Relaxed structures: Cmcm NaAlF4(010) on C2/c BiO2(100)

3 cells of NaAlF4(010) on 2 of BiO2(100), with [001] along [010]; the film is strained by +2.8% and −0.9% in the plane and −0.6% along its normal. The learned potential PET-MAD placed the film on the substrate, for up to three pairs of terminations. DFT then relaxed up to 6 Å on each side of the interface, with the rest of the substrate held and the rest of the film rigid, and the same atoms of each slab alone.

The interface (18 Al, 32 Bi, 72 F, 18 Na and 64 O atoms), relaxed in r2SCAN+rVV10:
204
Lattice="5.1653 0 0 0 11.1246 0 0 0 57.6" pbc="T T F"
Bi 3.697 1.939 6.741
Bi 3.697 7.501 6.741
O 4.634 3.796 7.21
O 4.634 9.358 7.21
O 0.402 1.126 7.272
O 0.402 6.689 7.272
O 2.357 3.048 8.237
O 2.357 8.61 8.237
O 3.01 0.514 8.354
O 3.01 6.077 8.354
Bi 1.235 1.476 9.116
Bi 3.931 4.289 9.066
Bi 1.235 7.038 9.116
Bi 3.931 9.851 9.066
O 4.843 2.612 10.001
O 0.382 5.327 9.957
O 4.843 8.174 10.001
O 0.382 10.889 9.957
O 2.124 1.957 10.929
O 3.03 4.745 10.875
O 2.124 7.52 10.929
O 3.03 10.307 10.875
Bi 3.802 1.066 12.009
Bi 1.363 3.847 12.009
Bi 3.802 6.628 12.009
Bi 1.363 9.41 12.009
O 2.144 0.163 13.105
O 3.021 2.945 13.105
O 2.144 5.726 13.105
O 3.021 8.507 13.105
O 0.334 2.335 14.079
O 4.831 5.116 14.079
O 0.334 7.897 14.079
O 4.831 10.678 14.079
Bi 1.291 0.657 14.939
Bi 3.874 3.438 14.939
Bi 1.291 6.219 14.939
Bi 3.874 9 14.939
O 2.917 1.76 15.798
O 2.249 4.541 15.798
O 2.917 7.322 15.798
O 2.249 10.103 15.798
O 0.438 1.15 16.772
O 4.727 3.931 16.772
O 0.438 6.712 16.772
O 4.727 9.493 16.772
Bi 3.946 0.247 17.868
Bi 1.22 3.028 17.868
Bi 3.946 5.809 17.868
Bi 1.22 8.591 17.868
O 4.727 2.126 18.964
O 0.438 4.907 18.964
O 4.727 7.688 18.964
O 0.438 10.469 18.964
O 2.249 1.516 19.938
O 2.917 4.297 19.938
O 2.249 7.078 19.938
O 2.917 9.859 19.938
Bi 3.874 2.619 20.797
Bi 1.291 5.4 20.797
Bi 3.874 8.181 20.797
Bi 1.291 10.962 20.797
O 4.831 0.941 21.657
O 0.334 3.722 21.657
O 4.831 6.503 21.657
O 0.334 9.284 21.657
O 2.144 0.331 22.631
O 3.021 3.112 22.631
O 2.144 5.893 22.631
O 3.021 8.675 22.631
Bi 1.363 2.209 23.727
Bi 3.802 4.991 23.727
Bi 1.363 7.772 23.727
Bi 3.802 10.553 23.727
O 3.036 1.321 24.809
O 2.149 4.084 24.827
O 3.041 6.875 24.803
O 2.134 9.663 24.852
O 0.348 6.247 25.728
O 0.317 0.671 25.795
O 4.82 3.488 25.791
O 4.787 9.057 25.765
Bi 3.904 1.801 26.632
Bi 1.276 4.571 26.634
Bi 3.93 7.35 26.621
Bi 1.226 10.098 26.674
O 2.166 8.33 27.383
O 2.774 0.225 27.505
O 2.232 2.865 27.455
O 2.89 5.723 27.481
O 0.522 5.094 28.447
O 4.722 2.142 28.491
O 4.728 7.783 28.459
O 0.515 10.558 28.548
Bi 1.423 1.306 29.077
Bi 1.421 6.958 29.057
Na 3.889 4.171 29.27
Na 4.209 9.515 30.16
F 2.695 3.795 31.029
F 0.301 7.792 31.11
F 2.755 0.141 31.155
F 0.251 0.347 31.173
F 0.189 3.742 31.164
F 2.768 7.977 31.165
Na 4.024 2.074 31.906
F 1.544 5.832 32.245
Al 1.5 4.001 32.288
Al 1.515 0.203 32.413
Al 1.528 7.723 32.38
F 1.608 2.068 32.478
F 1.397 9.557 32.618
F 2.855 3.99 33.565
F 0.229 7.582 33.646
F 2.835 0.258 33.656
F 0.21 0.359 33.665
F 0.274 3.977 33.653
F 2.79 7.641 33.67
F 4.075 2.131 34.837
Al 4.103 0.246 34.935
Al 4.103 3.993 34.908
F 4.091 5.813 34.901
Al 4.105 7.662 34.906
F 4.132 9.528 34.85
F 0.179 0.261 36.172
F 2.858 0.261 36.169
F 0.179 3.969 36.172
F 2.858 3.969 36.169
F 0.179 7.677 36.172
F 2.858 7.677 36.169
Na 1.52 2.115 36.493
Na 1.52 5.823 36.493
Na 1.52 9.531 36.493
Na 4.101 0.26 38.137
Na 4.101 3.968 38.137
Na 4.101 7.677 38.137
F 0.274 2.115 38.463
F 2.762 2.112 38.46
F 0.274 5.823 38.463
F 2.762 5.821 38.46
F 0.274 9.532 38.463
F 2.762 9.529 38.46
Al 1.52 2.113 39.716
Al 1.52 5.822 39.716
Al 1.52 9.53 39.716
F 1.518 0.26 39.773
F 1.518 3.968 39.773
F 1.518 7.676 39.773
F 0.232 2.113 40.989
F 2.813 2.116 40.984
F 0.232 5.821 40.989
F 2.813 5.825 40.984
F 0.232 9.53 40.989
F 2.813 9.533 40.984
F 4.101 0.261 42.198
F 4.101 3.969 42.198
F 4.101 7.677 42.198
Al 4.103 2.114 42.255
Al 4.103 5.822 42.255
Al 4.103 9.53 42.255
F 0.179 2.115 43.512
F 2.858 2.115 43.509
F 0.179 5.823 43.512
F 2.858 5.823 43.509
F 0.179 9.531 43.512
F 2.858 9.531 43.509
Na 1.52 0.261 43.833
Na 1.52 3.969 43.833
Na 1.52 7.677 43.833
Na 4.101 2.114 45.477
Na 4.101 5.823 45.477
Na 4.101 9.531 45.477
F 0.274 0.261 45.803
F 2.762 0.258 45.8
F 0.274 3.969 45.803
F 2.762 3.966 45.8
F 0.274 7.678 45.803
F 2.762 7.675 45.8
Al 1.52 0.26 47.054
F 1.517 2.114 47.111
Al 1.52 3.968 47.054
F 1.517 5.822 47.111
Al 1.52 7.676 47.054
F 1.517 9.531 47.111
F 0.23 0.259 48.334
F 2.817 0.26 48.326
F 0.23 3.967 48.334
F 2.817 3.969 48.326
F 0.23 7.675 48.334
F 2.817 7.677 48.326
Al 4.102 0.257 49.636
F 4.103 2.111 49.553
Al 4.102 3.965 49.636
F 4.103 5.819 49.553
Al 4.102 7.673 49.636
F 4.103 9.527 49.553
F 0.207 0.259 50.837
F 2.827 0.258 50.834
Na 1.518 2.114 50.815
F 0.207 3.967 50.837
F 2.827 3.966 50.834
Na 1.518 5.822 50.815
F 0.207 7.675 50.837
F 2.827 7.675 50.834
Na 1.518 9.53 50.815

The strained slab of Cmcm NaAlF4(010) alone (18 Al, 72 F and 18 Na atoms), relaxed in r2SCAN+rVV10:
108
Lattice="5.1653 0 0 0 11.1246 0 0 0 33.6" pbc="T T F"
F 2.798 0.278 6.95
F 0.26 0.283 6.958
Na 4.108 2.135 6.957
F 0.259 3.986 6.958
F 2.799 3.992 6.95
Na 4.115 5.843 6.959
F 0.262 7.698 6.955
F 2.801 7.697 6.954
Na 4.115 9.552 6.958
Al 1.533 0.281 8.153
F 1.539 2.135 8.238
Al 1.533 3.989 8.153
F 1.531 5.843 8.237
Al 1.532 7.698 8.153
F 1.53 9.552 8.237
F 0.248 0.284 9.462
F 2.828 0.281 9.455
F 0.248 3.988 9.463
F 2.827 3.993 9.454
F 0.244 7.699 9.46
F 2.824 7.699 9.458
Al 4.116 0.282 10.733
F 4.114 2.136 10.675
Al 4.116 3.99 10.733
F 4.116 5.844 10.676
Al 4.115 7.698 10.733
F 4.115 9.552 10.675
F 0.192 0.282 11.987
F 2.871 0.282 11.985
F 0.192 3.99 11.987
F 2.871 3.99 11.985
F 0.192 7.698 11.987
F 2.871 7.698 11.985
Na 1.533 2.136 12.309
Na 1.533 5.844 12.309
Na 1.533 9.552 12.309
Na 4.114 0.281 13.953
Na 4.114 3.989 13.953
Na 4.114 7.698 13.953
F 0.287 2.136 14.278
F 2.775 2.133 14.275
F 0.287 5.844 14.278
F 2.775 5.841 14.275
F 2.775 9.55 14.275
F 0.287 9.553 14.278
Al 1.533 2.134 15.531
Al 1.533 5.843 15.531
Al 1.533 9.551 15.531
F 1.531 0.281 15.588
F 1.531 3.989 15.588
F 1.531 7.697 15.588
F 0.245 2.134 16.805
F 2.826 2.138 16.799
F 0.245 5.842 16.805
F 2.826 5.846 16.799
F 0.245 9.551 16.805
F 2.826 9.554 16.799
F 4.114 0.282 18.014
F 4.114 3.99 18.014
F 4.114 7.698 18.014
Al 4.115 2.135 18.071
Al 4.115 5.843 18.071
Al 4.115 9.551 18.071
F 0.192 2.136 19.327
F 2.871 2.136 19.325
F 0.192 5.844 19.327
F 2.871 5.844 19.325
F 0.192 9.553 19.327
F 2.871 9.552 19.325
Na 1.533 0.282 19.648
Na 1.533 3.99 19.648
Na 1.533 7.698 19.648
Na 4.114 2.135 21.292
Na 4.114 5.844 21.292
Na 4.114 9.552 21.292
F 0.287 0.282 21.618
F 2.775 0.279 21.615
F 0.287 3.99 21.618
F 2.775 3.987 21.615
F 0.287 7.699 21.618
F 2.775 7.696 21.615
Al 1.534 0.281 22.87
F 1.53 2.135 22.926
Al 1.534 3.989 22.87
F 1.53 5.843 22.926
Al 1.534 7.697 22.87
F 1.53 9.552 22.926
F 0.243 0.28 24.149
F 2.83 0.281 24.141
F 0.243 3.988 24.149
F 2.83 3.99 24.141
F 0.243 7.696 24.149
F 2.83 7.698 24.141
F 4.116 2.132 25.368
F 4.116 5.84 25.368
F 4.116 9.548 25.368
Al 4.115 0.278 25.452
Al 4.115 3.986 25.452
Al 4.115 7.694 25.452
F 2.84 0.279 26.649
Na 1.531 2.135 26.631
F 2.84 3.987 26.649
Na 1.531 5.843 26.631
F 2.84 7.696 26.649
Na 1.531 9.551 26.631
F 0.22 0.28 26.652
F 0.22 3.988 26.652
F 0.22 7.696 26.652
